Relaxed surfaces of CsLiNi12Ta2O18 (C2/m)

Miller indices refer to the conventional cell with roughly a = 5.2 Å, b = 9.0 Å, c = 16.9 Å, beta = 91.8°. A slab's termination, or an adsorbate's site, needn't be the most stable one. Unless it was free, the lattice is the bulk crystal's, which may come from another functional.

A (13-1) slab (4 Cs, 4 Li, 48 Ni, 72 O and 8 Ta atoms), relaxed in r2SCAN+U with the first 62 atoms held:
136
Lattice="8.984 0 0 3.9537 17.029 0 0 0 29.5657" pbc="T T F"
O 1.498 6.403 12.638
O 4.539 6.393 12.558
O 7.461 6.376 12.572
Ni 3.966 15.194 12.844
Ni 6.971 15.191 12.827
Ni 9.933 15.188 12.82
Cs 8.724 9.034 12.948
Ni 1.493 2.876 13.069
Ni 4.498 2.874 13.052
Ni 7.515 2.88 13.075
O 3.925 11.675 13.337
O 6.966 11.664 13.257
O 9.988 11.692 13.323
O 5.495 16.385 13.521
O 11.414 16.39 13.518
O 8.456 16.392 13.578
O 5.997 4.279 13.676
O 2.944 4.293 13.777
O 9.055 4.283 13.781
Ta 11.448 12.617 14.047
Ni 5.468 12.816 14.016
Ni 8.455 12.818 14.029
Ni 3.006 0.693 14.233
Ni 6.003 0.692 14.229
Li 8.996 0.692 14.231
Ni 4.508 5.596 14.433
Ni 7.495 5.597 14.446
Ta 1.514 5.797 14.415
O 3.908 14.131 14.681
O 10.019 14.121 14.685
O 6.965 14.135 14.786
O 1.548 2.024 14.944
O 4.506 2.021 14.884
O 7.467 2.029 14.941
O 2.975 6.722 15.139
O 9.037 6.739 15.125
O 5.996 6.75 15.205
Ni 5.448 15.534 15.387
Ni 8.465 15.54 15.41
Ni 11.469 15.538 15.393
Cs 4.238 9.38 15.514
Ni 3.029 3.226 15.642
Ni 5.992 3.222 15.635
Ni 8.996 3.22 15.618
O 11.464 12.01 15.824
O 5.502 12.038 15.89
O 8.424 12.021 15.904
O 3.97 16.739 16.145
O 6.929 16.736 16.085
O 9.993 16.731 16.087
O 1.511 4.625 16.242
O 4.569 4.629 16.347
O 7.442 4.639 16.344
Ta 6.962 12.963 16.614
Ni 3.969 13.164 16.596
Ni 9.966 13.163 16.583
Ni 1.517 1.038 16.796
Li 4.511 1.039 16.798
Ni 7.504 1.039 16.799
Ni 3.009 5.944 17.012
Ni 9.006 5.942 16.999
Ta 6.013 6.143 16.982
O 9.963 11.704 7.929
O 3.945 11.622 7.975
Ta 11.443 12.225 8.901
Ni 5.348 12.484 8.924
Ni 8.561 12.498 8.935
O 6.945 13.505 9.599
O 3.851 13.684 9.631
O 10.048 13.686 9.657
O 5.952 6.305 10.055
Cs 4.298 8.555 10.337
Ni 5.434 14.935 10.354
Ni 8.468 15.012 10.383
Ni 11.448 14.975 10.421
O 11.438 11.338 10.543
O 5.496 11.43 10.623
O 8.405 11.442 10.642
O 3.975 16.129 11.049
O 6.902 16.055 10.976
O 9.981 16.11 11.031
O 4.48 4.059 11.366
O 7.523 4.063 11.353
Ni 3.94 12.473 11.442
Ni 9.965 12.496 11.434
Ta 6.004 5.331 11.542
Ta 6.947 12.294 11.486
Ni 1.521 0.414 11.774
Li 4.546 0.522 11.786
Ni 7.499 0.46 11.788
Ni 3.129 5.23 11.99
Ni 8.873 5.235 11.975
O 5.517 13.76 12.074
O 8.374 13.78 12.067
O 11.462 13.775 12.214
O 9.044 1.639 12.409
O 6.049 1.618 12.488
O 2.926 1.662 12.465
O 11.46 14.418 17.242
O 5.479 14.487 17.175
O 8.455 14.506 17.18
O 9.004 2.359 17.442
O 2.996 2.358 17.491
O 6.023 2.403 17.573
O 4.566 7.065 17.754
O 7.449 7.061 17.783
Ni 3.971 15.779 17.897
Ni 6.983 15.8 17.873
Ni 9.957 15.788 17.87
O 10.49 6.878 17.99
Ni 1.503 3.547 18.121
Ni 4.46 3.53 18.142
Ni 7.56 3.523 18.165
Cs 8.713 9.867 18.176
O 7.016 12.19 18.228
O 5.515 16.985 18.556
O 11.418 17.019 18.579
O 4.516 0.009 18.683
O 3.067 4.88 18.919
O 8.943 4.86 18.92
Li 9.073 1.114 19.156
Ni 2.991 1.197 19.196
Ni 6.015 1.188 19.213
O 5.983 5.197 19.221
Ni 4.351 6.331 19.548
Ni 7.634 6.276 19.563
O 1.557 2.483 19.887
Ta 1.5 6.395 19.862
O 4.465 2.631 20.031
O 7.472 2.658 20.069
Ni 5.968 3.691 20.437
O 8.962 7.305 20.414
Ni 9.097 3.628 20.549
O 3.014 7.259 20.475
Ni 2.901 3.71 20.572
O 1.477 4.875 21.153

A (11-2) slab (3 Cs, 3 Li, 36 Ni, 54 O and 6 Ta atoms), relaxed in r2SCAN+U:
102
Lattice="5.1797 0 0 -0.2932 18.8691 0 0 0 29.6031" pbc="T T F"
O 4.58 7.018 8.108
Ni 1.038 6.228 8.706
O 4.342 18.609 8.879
O 2.7 5.263 9.344
O 1.906 7.868 9.342
Ni 0.702 17.652 9.352
Ni 0.162 1.315 9.676
Ta 3.596 7.105 9.658
Ni 4.271 4.144 9.898
O 2.251 16.454 9.939
O 1.792 0.341 10.233
O 0.646 3.103 10.281
Ni 3.91 15.436 10.326
O 0.022 5.858 10.478
Ni 3.215 18.223 10.494
O 0.34 14.366 10.618
O 4.397 8.49 10.707
Cs 4.066 11.446 10.886
Li 2.538 1.937 11.084
Ni 1.74 4.728 11.07
O -0.241 16.99 11.115
Ni 0.994 7.694 11.197
O 4.368 0.934 11.464
O 3.437 3.749 11.647
Ta 1.334 15.614 11.58
O 2.696 6.585 11.754
O 3.02 14.842 12
Ni 0.599 18.777 11.996
O 1.783 9.346 12.106
Ni -0.018 2.68 12.22
Ni 4.352 5.458 12.427
Ni 3.534 8.331 12.535
O 2.251 17.565 12.475
O 1.705 1.592 12.829
O 0.89 4.434 12.89
Ni 3.962 16.501 12.996
O 0.117 7.313 13.159
Ni 3.433 0.537 13.253
O 0.558 15.581 13.324
O 4.437 9.961 13.427
Ni 2.591 3.341 13.522
Ni 1.766 6.12 13.691
Ta 0.957 9.235 13.793
O 4.82 18.283 13.888
O 4.289 2.215 14.052
O 3.452 5.125 14.215
Ni 1.388 17.152 14.332
O 2.583 7.977 14.426
Ni 0.842 1.243 14.607
Li 0.022 4.019 14.802
O 1.768 10.63 14.752
Cs 2.465 13.453 14.802
O 3.161 16.276 14.851
Ni 4.381 6.794 14.996
O 2.64 0.06 15.178
Ni 3.542 9.754 15.271
O 1.771 2.912 15.388
O 0.934 5.822 15.551
O 0.109 8.623 15.715
Ta 3.973 17.671 15.81
Ni 3.457 1.917 15.912
Ni 2.632 4.696 16.081
O 0.493 16.945 16.176
O 4.371 11.325 16.279
O 5.106 0.724 16.444
Ni 1.79 7.5 16.35
Ni 0.968 10.405 16.608
O 4.333 3.603 16.713
O 3.518 6.445 16.774
O 2.679 9.341 17.128
Ni 1.396 18.575 17.068
Ni 0.871 2.579 17.176
Ni 0.061 5.357 17.383
O 3.146 17.561 17.497
Ni 4.331 8.13 17.607
O 1.91 12.064 17.603
O 2.527 1.452 17.849
O 1.786 4.288 17.956
Ta 3.595 11.292 18.023
O 0.855 7.103 18.139
Ni 4.229 0.343 18.406
Ni 3.482 3.309 18.533
Li 2.685 6.1 18.519
O -0.009 9.916 18.488
Cs 0.864 15.46 18.717
O 0.533 18.417 18.896
O 4.59 12.54 18.985
O 0.021 2.179 19.125
Ni 1.715 8.683 19.109
O 4.577 4.934 19.322
Ni 1.02 11.47 19.277
O 3.431 7.696 19.37
Ni 0.952 3.893 19.705
O 2.679 10.453 19.665
Ta 1.627 0.932 19.945
Ni 5.06 6.722 19.927
O 3.317 0.169 20.261
O 2.523 2.774 20.259
Ni 4.228 9.254 20.251
O 0.587 8.297 20.724
Ni 4.185 1.809 20.897
O 0.643 1.019 21.495

A (111) slab (3 Cs, 3 Li, 36 Ni, 54 O and 6 Ta atoms), relaxed in r2SCAN+U with the first 39 atoms held:
102
Lattice="5.1797 0 0 2.2643 17.6115 0 0 0 29.7021" pbc="T T F"
O 3.152 11.563 12.494
Ni 0.865 5.06 12.64
Li 0 0 12.699
Ni 6.579 12.551 12.758
O 4.292 6.048 12.903
O 3.414 1.178 13.05
O 4.826 13.688 13.157
Ni 1.713 2.224 13.358
Ni 3.121 14.963 13.453
O 5.213 3.451 13.789
O 6.565 15.995 13.814
O 5.677 11.125 13.899
Ni 3.445 4.63 14.082
Ta 3.997 11.932 14.127
Ni 4.856 17.183 14.135
O 1.694 5.617 14.413
O 0.888 0.735 14.518
O 2.342 13.277 14.535
Ni 4.323 1.799 14.783
Cs 5.022 8.164 14.851
Ni 5.721 14.528 14.919
O 2.523 3.05 15.167
O 3.977 15.593 15.184
O 3.171 10.71 15.289
Ta 0.868 4.395 15.575
Ni 6.599 11.697 15.62
Ni 2.273 16.756 15.568
O 4.368 5.202 15.803
O 3.48 0.332 15.888
O 4.831 12.877 15.913
Ni 1.744 1.364 16.25
Ni 3.152 14.103 16.344
O 5.218 2.639 16.545
O 6.63 15.149 16.652
O 5.753 10.279 16.799
Ni 3.465 3.776 16.944
Li 4.865 16.327 17.003
Ni 4 11.267 17.062
O 1.713 4.764 17.208
O 5.45 12.996 8.123
Ni 3.809 13.877 8.561
Li 2.161 1.318 8.737
O 0.658 2.391 8.887
O 2.143 14.977 8.979
Ni 4.287 3.449 9.244
Ni 5.689 16.173 9.332
O 2.944 12.385 9.496
O 4.078 17.28 9.547
O 2.67 4.674 9.61
Ta 6.447 13.241 9.659
Ni 0.975 5.767 9.847
Ni 5.208 0.857 9.958
O 4.529 6.819 10.039
O 3.429 1.963 10.191
O 4.824 14.599 10.208
Ni 1.715 3.097 10.52
Ni 3.105 15.794 10.619
Cs 2.076 9.543 10.688
O 5.147 4.314 10.867
O 6.588 16.912 10.885
O 5.681 12.076 10.951
Ta 3.526 5.75 11.189
Ni 2.584 0.402 11.323
Ni 3.915 12.97 11.308
O 1.836 6.556 11.422
O 0.855 1.608 11.622
O 2.189 14.15 11.598
Ni 4.304 2.658 12.013
Ni 5.725 15.328 12.101
O 2.646 3.948 12.233
O 4.044 16.422 12.336
O 3.081 17.524 17.305
O 2.247 12.385 17.389
Ni 4.313 0.971 17.641
Ni 5.732 13.667 17.712
O 2.655 2.187 18.025
O 4 14.738 18.055
O 3.036 9.766 18.266
Ni 0.951 3.349 18.42
Ni 2.276 15.904 18.417
Ta 6.527 10.587 18.536
O 4.352 4.247 18.731
O 4.927 12.002 18.8
O 5.728 17.05 18.79
Ni 1.78 0.528 19.057
Cs 2.554 6.801 19.264
Ni 3.145 13.307 19.26
O 6.565 14.357 19.38
O 5.206 1.737 19.471
O 5.537 9.479 19.65
Ni 3.919 10.593 19.838
Ni 4.756 15.444 19.822
Ta 3.629 3.072 20.067
O 2.222 11.648 20.057
O 3.114 16.713 20.067
O 1.929 3.916 20.192
Ni 4.41 0.073 20.371
Ni 5.818 12.927 20.477
O 2.748 1.361 20.7
O 4.253 13.867 20.817
Ni 1.074 2.415 21.136
O 4.629 3.362 21.577

A (201) slab (5 Cs, 5 Li, 60 Ni, 90 O and 10 Ta atoms), relaxed in r2SCAN+U with the first 109 atoms held:
170
Lattice="8.9653 0 0 4.4826 17.1813 0 0 0 32.8395" pbc="T T F"
Ni 1.484 2.118 12.596
Ni 4.483 2.115 12.627
Ni 7.481 2.118 12.596
Cs 8.965 8.347 12.596
Ni 4.483 14.579 12.565
Ni 7.481 14.576 12.596
Ni 10.45 14.576 12.596
O 8.965 13.153 13.126
O 2.955 0.887 13.232
O 6.01 0.887 13.232
O 4.483 5.596 13.228
O 5.918 13.123 13.228
O 12.013 13.123 13.228
O 8.965 0.87 13.292
O 7.517 5.603 13.288
O 10.413 5.603 13.288
Ta 4.483 11.588 13.773
Ni 7.464 11.785 13.816
Ni 10.467 11.785 13.816
Ni 2.981 4.422 13.925
Ni 5.984 4.422 13.925
Ni 5.975 16.694 13.871
Li 8.965 16.694 13.871
Ni 11.956 16.694 13.871
Ta 8.965 4.619 13.968
O 4.483 15.338 14.449
O 1.435 3.084 14.513
O 7.53 3.084 14.513
O 3.035 10.604 14.453
O 5.93 10.604 14.453
O 8.965 10.612 14.513
O 7.438 15.32 14.509
O 10.493 15.32 14.509
O 4.483 3.054 14.616
Ni 2.998 1.631 15.145
Ni 5.967 1.631 15.145
Cs 4.483 7.86 15.145
Ni 5.967 14.089 15.145
Ni 8.965 14.092 15.114
Ni 11.964 14.089 15.145
Ni 8.965 1.628 15.176
O 4.483 12.666 15.675
O 1.528 0.4 15.782
O 4.483 0.383 15.841
O 7.438 0.4 15.782
O 3.035 5.116 15.837
O 5.93 5.116 15.837
O 8.965 5.109 15.778
O 7.53 12.636 15.778
O 10.4 12.636 15.778
Ta 8.965 11.101 16.322
Ni 2.981 11.298 16.366
Ni 5.984 11.298 16.366
Li 4.483 16.207 16.42
Ni 7.473 16.207 16.42
Ni 10.458 16.207 16.42
Ni 1.502 3.935 16.474
Ni 7.464 3.935 16.474
Ta 4.483 4.132 16.517
O 7.517 10.117 17.002
O 10.413 10.117 17.002
O 8.965 14.851 16.999
O 3.048 2.598 17.062
O 5.918 2.598 17.062
O 4.483 10.125 17.062
O 6.01 14.834 17.058
O 11.92 14.834 17.058
O 8.965 2.568 17.165
Ni 1.484 1.144 17.694
Ni 4.483 1.141 17.725
Ni 7.481 1.144 17.694
Cs 8.965 7.373 17.694
Ni 4.483 13.606 17.663
Ni 7.481 13.602 17.695
Ni 10.45 13.602 17.695
O 8.965 12.179 18.224
O 4.483 4.622 18.327
O 5.918 12.149 18.327
O 12.013 12.149 18.327
O 7.438 17.094 18.331
O 10.493 17.094 18.331
O 1.448 4.629 18.387
O 7.517 4.629 18.387
O 4.483 17.077 18.39
Ta 4.483 10.614 18.871
Ni 7.464 10.811 18.915
Ni 10.467 10.811 18.915
Ni 2.981 3.449 19.023
Ni 5.984 3.449 19.023
Ni 5.975 15.721 18.969
Li 8.965 15.721 18.969
Ni 11.956 15.721 18.969
Ta 8.965 3.645 19.066
O 4.483 14.364 19.548
O 1.435 2.111 19.611
O 7.53 2.111 19.611
O 3.035 9.631 19.551
O 5.93 9.631 19.551
O 8.965 9.638 19.611
O 7.438 14.347 19.607
O 10.493 14.347 19.607
O 4.483 2.081 19.714
Ni 2.998 0.657 20.243
Ni 5.967 0.657 20.243
Cs 4.483 6.886 20.243
Ni 5.967 13.115 20.244
Ni 8.965 13.119 20.212
Ni 11.964 13.115 20.244
Ni 8.965 0.654 20.275
O 7.481 5.902 7.902
O 10.45 5.902 7.902
Ta 8.965 5.305 8.841
Ni 2.875 5.017 8.852
Ni 6.09 5.017 8.852
O 1.375 3.809 9.495
O 7.59 3.809 9.495
O 4.483 3.967 9.457
Ni 8.965 2.422 10.22
Ni 2.981 2.5 10.15
Ni 5.984 2.5 10.15
Cs 4.483 8.96 10.201
O 8.965 6.113 10.525
O 3.044 6.013 10.59
O 5.921 6.013 10.59
O 1.559 1.309 10.739
O 4.483 1.326 10.737
O 7.407 1.309 10.739
Ni 1.479 4.9 11.361
Ni 7.486 4.9 11.361
Ta 4.483 5.091 11.431
Ni 7.462 17.09 11.431
Ni 10.469 17.09 11.431
Li 4.483 17.026 11.495
O 3.072 3.595 11.906
O 5.894 3.595 11.906
O 8.965 15.827 11.888
O 8.965 3.564 12.026
O 6.02 15.798 11.996
O 11.91 15.798 11.996
O 4.483 10.818 12.118
O 8.965 4.369 20.678
O 4.483 11.69 20.772
O 6.02 16.612 20.822
O 11.91 16.612 20.822
O 7.555 11.66 20.891
O 10.376 11.66 20.891
O 8.965 16.587 20.923
Ta 8.965 10.116 21.433
Ni 7.464 15.324 21.415
Ni 10.467 15.324 21.415
Li 4.483 15.384 21.371
Ni 3.008 10.361 21.489
Ni 5.958 10.361 21.489
O 6.042 13.943 22.084
O 8.965 13.927 22.09
O 11.889 13.943 22.084
O 4.483 9.177 22.325
O 7.496 9.289 22.256
O 10.435 9.289 22.256
Ni 4.483 12.835 22.625
Ni 7.465 12.734 22.677
Ni 10.466 12.734 22.677
O 8.965 11.296 23.35
O 3.101 11.472 23.331
O 5.864 11.472 23.331
Ta 4.483 9.976 24.019
Ni 7.358 10.239 24.004
Ni 10.573 10.239 24.004
O 3.005 9.422 24.977
O 5.96 9.422 24.977

A (110) slab (3 Cs, 3 Li, 36 Ni, 54 O and 6 Ta atoms), relaxed in r2SCAN+U:
102
Lattice="5.1797 0 0 -0.3148 16.885 0 0 0 31.6502" pbc="T T F"
O 2.907 11.341 8.084
Ni 1.275 12.334 8.318
O 4.813 13.467 8.491
Ni 3.255 14.779 8.533
O 1.719 15.857 8.578
Ta 3.883 11.952 9.515
O 0.39 11.075 9.566
O 2.3 13.372 9.781
Ni 0.594 14.734 9.808
Ni 2.424 16.843 10.029
O 4.052 15.728 10.059
O 3.105 11.066 11.037
Cs 4.866 8.526 11.138
Ni 1.327 12.018 11.176
O 4.803 13.224 11.274
O 3.225 1.236 11.422
O 1.976 5.759 11.404
Ni 3.149 14.498 11.394
O 1.447 15.66 11.426
Ni 3.6 4.696 11.537
Ni 1.661 2.307 11.571
O 0.093 3.58 11.606
Li 4.817 16.684 11.563
O 0.524 10.892 12.693
Ni 3.936 11.941 12.664
Ta 0.989 5.022 12.799
O 4.487 5.886 12.835
O 2.185 13.153 12.84
Ni 0.509 14.44 12.8
O 0.833 1.145 12.929
Ni 4.318 2.265 12.881
O 2.593 3.555 12.887
O 3.962 15.572 12.941
Ni 2.247 16.81 12.922
O 3.034 10.879 14.186
Ta 1.341 11.69 14.178
O 3.469 1.147 14.345
O 0.099 3.59 14.345
O 4.896 13.095 14.27
Ni 3.104 14.4 14.331
O 1.372 15.527 14.311
Ni 1.75 2.259 14.433
Ni 3.567 4.792 14.43
O 1.797 5.743 14.356
Ni 4.854 16.762 14.38
O 0.537 10.816 15.647
Ni 3.951 11.849 15.741
O 2.198 13.07 15.716
O 0.847 1.11 15.836
Cs 2.443 8.298 15.825
Ni 0.545 14.362 15.791
O 4.039 15.486 15.814
Li 2.286 16.74 15.825
Ni 4.342 2.233 15.859
O 2.688 3.526 15.934
Ni 0.936 4.747 15.909
O 4.35 5.78 16.004
Ni 1.32 11.804 17.22
Ni 3.137 14.336 17.217
O 3.514 1.069 17.34
Ni 1.782 2.196 17.319
O 3.09 10.853 17.295
O 4.788 13.006 17.305
O 1.417 15.448 17.305
Ni -0.282 16.718 17.27
O -0.01 3.5 17.38
Ta 3.546 4.905 17.472
O 1.852 5.716 17.464
O 0.924 1.024 18.709
O 4.053 15.451 18.721
Ni 2.324 16.671 18.728
O 2.701 3.443 18.81
O 0.399 10.71 18.815
O 2.293 13.041 18.763
Ni 0.568 14.33 18.769
Ni 4.377 2.155 18.85
Ta 3.897 11.574 18.852
Ni 0.95 4.655 18.986
O 4.363 5.704 18.957
O 4.794 13.016 20.044
Ni 1.287 11.9 20.113
Ni 3.226 14.289 20.08
Li -0.245 16.797 20.087
O 3.44 0.936 20.224
O 2.911 10.837 20.246
O 1.661 15.36 20.228
Ni 1.737 2.098 20.256
O 0.083 3.372 20.376
Ni 3.56 4.577 20.474
Cs 0.021 8.069 20.512
O 1.782 5.53 20.613
O 0.835 0.868 21.592
Ni 2.147 16.637 21.621
Ni 4.293 1.862 21.842
O 2.586 3.224 21.87
Ta 1.004 4.644 22.136
O 4.497 5.521 22.084
O 3.167 0.739 23.072
Ni 1.631 1.817 23.117
O 0.074 3.129 23.159
Ni 3.612 4.261 23.332
O 1.979 5.255 23.566
